Relaxed structures: I4/mcm Ba3SiO5(112) on Pm-3m LaAlO3(110)

1 cell of Ba3SiO5(112) on 4 of LaAlO3(110), with [11-1] along [001]; the film is strained by +4.1% and −0.8% in the plane and −0.8% along its normal. The learned potential PET-MAD placed the film on the substrate, for up to three pairs of terminations. DFT then relaxed up to 6 Å on each side of the interface, with the rest of the substrate held and the rest of the film rigid, and the same atoms of each slab alone.

The interface (28 Al, 30 Ba, 28 La, 134 O and 10 Si atoms), relaxed in r2SCAN+rVV10:
230
Lattice="7.5497 0 0 0 10.6769 0 0 0 51.2" pbc="T T F"
O 1.888 4.324 6.638
O 5.663 4.324 6.638
O 1.888 9.662 6.638
O 5.663 9.662 6.638
O 0.001 2.528 7.539
O 3.776 2.528 7.539
O 0.001 7.867 7.539
O 3.776 7.867 7.539
La 0.001 5.275 7.603
La 3.776 5.275 7.603
La 0.001 10.613 7.603
La 3.776 10.613 7.603
Al 1.889 2.824 7.712
Al 5.664 2.824 7.712
Al 1.889 8.163 7.712
Al 5.664 8.163 7.712
O 1.889 1.278 8.847
O 5.664 1.278 8.847
O 1.889 6.617 8.847
O 5.664 6.617 8.847
O 1.887 3.895 9.165
O 5.662 3.895 9.165
O 1.887 9.234 9.165
O 5.662 9.234 9.165
O 0 0.019 10.323
Al 1.888 0.003 10.322
O 3.775 0.019 10.323
Al 5.663 0.003 10.322
La 3.773 2.647 10.348
La 7.548 2.647 10.348
Al 1.888 5.342 10.322
Al 5.663 5.342 10.322
O 0 5.357 10.323
O 3.775 5.357 10.323
La 3.773 7.986 10.348
La 7.548 7.986 10.348
O 1.888 1.38 11.616
O 5.663 1.38 11.616
O 1.888 6.718 11.616
O 5.663 6.718 11.616
O 1.89 4.064 11.731
O 5.664 4.064 11.731
O 1.89 9.403 11.731
O 5.664 9.403 11.731
La 0 0 12.999
La 3.775 0 12.999
O 0 2.669 12.999
Al 1.887 2.669 12.999
O 3.775 2.669 12.999
Al 5.662 2.669 12.999
La 0 5.338 12.999
La 3.775 5.338 12.999
O 0 8.008 12.999
Al 1.887 8.008 12.999
O 3.775 8.008 12.999
Al 5.662 8.008 12.999
O 1.887 1.335 14.333
O 5.662 1.335 14.333
O 1.887 4.004 14.333
O 5.662 4.004 14.333
O 1.887 6.673 14.333
O 5.662 6.673 14.333
O 1.887 9.342 14.333
O 5.662 9.342 14.333
O 0 0 15.668
Al 1.887 0 15.668
O 3.775 0 15.668
Al 5.662 0 15.668
La 0 2.669 15.668
La 3.775 2.669 15.668
O 0 5.338 15.668
Al 1.887 5.338 15.668
O 3.775 5.338 15.668
Al 5.662 5.338 15.668
La 0 8.008 15.668
La 3.775 8.008 15.668
O 1.887 1.335 17.003
O 5.662 1.335 17.003
O 1.887 4.004 17.003
O 5.662 4.004 17.003
O 1.887 6.673 17.003
O 5.662 6.673 17.003
O 1.887 9.342 17.003
O 5.662 9.342 17.003
La 0 0 18.337
La 3.775 0 18.337
O 0 2.669 18.337
Al 1.887 2.669 18.337
O 3.775 2.669 18.337
Al 5.662 2.669 18.337
La 0 5.338 18.337
La 3.775 5.338 18.337
O 0 8.008 18.337
Al 1.887 8.008 18.337
O 3.775 8.008 18.337
Al 5.662 8.008 18.337
O 5.682 4.039 19.633
O 1.871 4.092 19.582
O 1.888 9.436 19.577
O 5.659 9.375 19.642
O 5.666 1.366 19.72
O 5.677 6.707 19.714
O 1.882 1.413 19.764
O 1.875 6.758 19.768
O 3.774 5.339 20.936
Al 5.666 0.006 21.042
O 3.768 0.052 21.019
La 7.525 2.626 20.981
La 3.788 2.684 20.987
Al 1.91 5.323 21.028
Al 5.641 5.345 21.037
O 0.008 5.387 21.044
La 3.805 7.941 20.984
La 7.526 8.016 20.977
O 0.001 10.669 21.019
Al 1.883 10.66 21.017
O 1.847 3.819 22.122
O 1.954 9.153 22.117
O 5.703 3.929 22.212
O 5.58 9.271 22.237
O 5.638 1.288 22.493
O 5.652 6.634 22.474
O 1.886 1.187 22.577
O 1.94 6.513 22.585
Al 1.919 8.083 23.544
Al 1.859 2.765 23.566
Al 5.661 2.831 23.612
La 7.515 5.329 23.617
Al 5.66 8.164 23.633
La 3.801 0 23.669
O 7.545 7.893 23.732
O 7.511 2.499 23.776
O 3.777 2.575 23.785
O 3.826 7.789 23.905
La 0.098 10.622 24.023
La 3.703 5.25 24.276
O 1.75 4.158 24.691
O 2 9.469 24.661
O 5.75 4.235 24.836
O 5.618 9.604 24.847
O 0.868 0.765 26.131
O 3.06 5.869 26.493
Ba 3.36 8.459 26.644
Ba 0.301 3.265 26.71
O 3.37 0.4 27.311
O 0.433 5.845 27.437
Si 1.743 0.391 27.515
Ba 6.076 0.059 27.552
Si 2.013 5.743 27.811
O 1.285 9.603 28.047
O 5.814 3.066 28.185
Ba 5.284 5.569 28.165
O 5.458 8.312 28.169
O 1.288 1.509 28.605
O 2.341 4.349 28.583
O 2.482 6.952 28.81
Ba 3.682 2.336 29.53
Ba 0.022 8.045 29.69
Ba 3.772 8.959 29.988
O 5.971 0.281 30.102
Ba 7.345 2.919 30.2
O 4.995 4.285 31.118
O 5.009 6.94 31.14
Ba 2.503 5.546 31.173
O 7.337 5.588 31.324
Si 5.761 0.252 31.721
Si 5.74 5.607 31.74
O 2.036 2.864 31.768
O 1.995 8.351 31.757
O 4.153 0.256 32.021
Ba 1.538 0.258 32.243
O 6.487 1.579 32.38
O 6.49 9.611 32.375
O 5.641 5.597 33.378
Ba 4.066 2.923 33.611
Ba 0.29 3.631 33.608
Ba 0.291 7.561 33.611
Ba 4.066 8.268 33.608
O 2.49 5.597 33.841
O 1.64 1.578 34.84
O 1.644 9.612 34.842
Ba 6.593 0.258 34.977
O 3.978 0.26 35.198
Si 2.367 0.258 35.503
O 6.127 2.925 35.488
Si 2.335 5.595 35.473
O 6.124 8.266 35.489
O 0.724 5.595 35.777
Ba 5.659 5.596 35.999
O 3.061 4.273 36.132
O 3.058 6.917 36.136
O 2.212 0.259 37.135
Ba 4.411 2.223 37.368
Ba 0.636 2.929 37.365
Ba 0.636 8.262 37.368
Ba 4.411 8.97 37.365
O 6.611 0.259 37.597
O 5.764 4.273 38.599
O 5.761 6.916 38.597
Ba 3.163 5.596 38.734
O 0.548 5.598 38.955
Si 6.455 0.257 39.229
O 2.695 2.927 39.245
O 2.698 8.264 39.244
Si 6.487 5.596 39.259
O 4.841 0.242 39.52
Ba 2.197 0.278 39.711
O 7.151 1.583 39.917
O 7.167 9.614 39.909
O 6.327 5.606 40.905
Ba 4.738 2.943 41.021
Ba 0.995 7.546 41.028
Ba 4.755 8.4 41.126
Ba 0.98 3.568 41.279
O 3.005 5.41 41.294
O 2.418 1.55 42.139
O 2.481 9.579 42.116
Ba 7.273 0.278 42.637
O 4.691 0.34 42.767
Si 3.062 0.236 42.889
Si 3.061 5.621 42.921
O 6.516 2.842 43.143
O 7.243 8.346 43.167
O 3.867 7.002 43.278
O 1.495 5.762 43.391
Ba 6.365 5.784 43.481
O 3.891 4.38 43.572
O 2.599 0.175 44.441
Ba 1.861 8.308 44.422
Ba 4.627 2.317 44.578

The strained slab of I4/mcm Ba3SiO5(112) alone (30 Ba, 50 O and 10 Si atoms), relaxed in r2SCAN+rVV10:
90
Lattice="7.5497 0 0 0 10.6769 0 0 0 32" pbc="T T F"
Ba 0.088 3.552 6.934
O 2.125 5.654 7.055
Ba 2.843 8.201 7.091
O 0.82 1.447 7.901
Ba 5.917 0.059 8.019
O 3.218 0.067 8.102
O 0.849 9.505 8.218
O 5.017 8.174 8.321
O 5.762 3.008 8.379
Si 1.652 0.217 8.568
Si 1.657 5.599 8.61
O 0.026 5.514 8.72
Ba 4.989 5.556 8.901
O 2.276 4.279 9.362
O 2.245 6.929 9.381
O 1.694 0.433 10.194
Ba 3.739 2.262 10.216
Ba 7.511 8.113 10.365
Ba 7.526 2.882 10.476
Ba 3.719 8.977 10.472
O 5.93 0.233 10.583
O 5.13 4.25 11.564
O 5.125 6.89 11.559
Ba 2.538 5.552 11.789
O 7.444 5.576 11.975
Si 5.766 0.242 12.227
Si 5.83 5.571 12.25
O 2.079 2.904 12.286
O 1.997 8.271 12.263
O 4.157 0.241 12.53
Ba 1.543 0.243 12.751
O 6.492 1.564 12.888
O 6.494 9.596 12.884
O 5.646 5.582 13.887
Ba 4.07 2.908 14.12
Ba 0.295 3.616 14.117
Ba 0.295 7.546 14.12
Ba 4.07 8.252 14.117
O 2.495 5.582 14.35
O 1.645 1.563 15.349
O 1.648 9.597 15.351
Ba 6.597 0.243 15.486
O 3.982 0.245 15.707
Si 2.371 0.243 16.011
O 6.131 2.91 15.996
Si 2.339 5.58 15.982
O 6.129 8.251 15.997
O 0.728 5.579 16.286
Ba 5.663 5.581 16.508
O 3.065 4.258 16.64
O 3.062 6.902 16.645
O 2.216 0.244 17.643
Ba 4.416 2.208 17.876
Ba 0.641 2.914 17.873
Ba 0.64 8.247 17.876
Ba 4.415 8.955 17.873
O 6.615 0.243 18.106
O 5.769 4.258 19.107
O 5.765 6.901 19.105
Ba 3.168 5.581 19.242
O 0.553 5.583 19.463
Si 6.459 0.242 19.738
O 2.699 2.912 19.753
Si 6.491 5.581 19.768
O 2.702 8.249 19.753
O 4.845 0.227 20.029
Ba 2.202 0.263 20.22
O 7.155 1.567 20.426
O 7.171 9.599 20.417
O 6.332 5.591 21.414
Ba 4.743 2.928 21.529
Ba 0.999 7.531 21.536
Ba 4.76 8.385 21.634
Ba 0.984 3.553 21.787
O 3.01 5.395 21.803
O 2.423 1.534 22.648
O 2.485 9.564 22.625
Ba 7.278 0.263 23.146
O 4.696 0.325 23.275
Si 3.066 0.221 23.398
Si 3.065 5.606 23.43
O 6.52 2.827 23.652
O 7.248 8.331 23.675
O 3.872 6.987 23.786
O 1.499 5.747 23.899
Ba 6.369 5.769 23.989
O 3.895 4.365 24.08
O 2.603 0.16 24.95
Ba 1.866 8.293 24.93
Ba 4.631 2.302 25.087
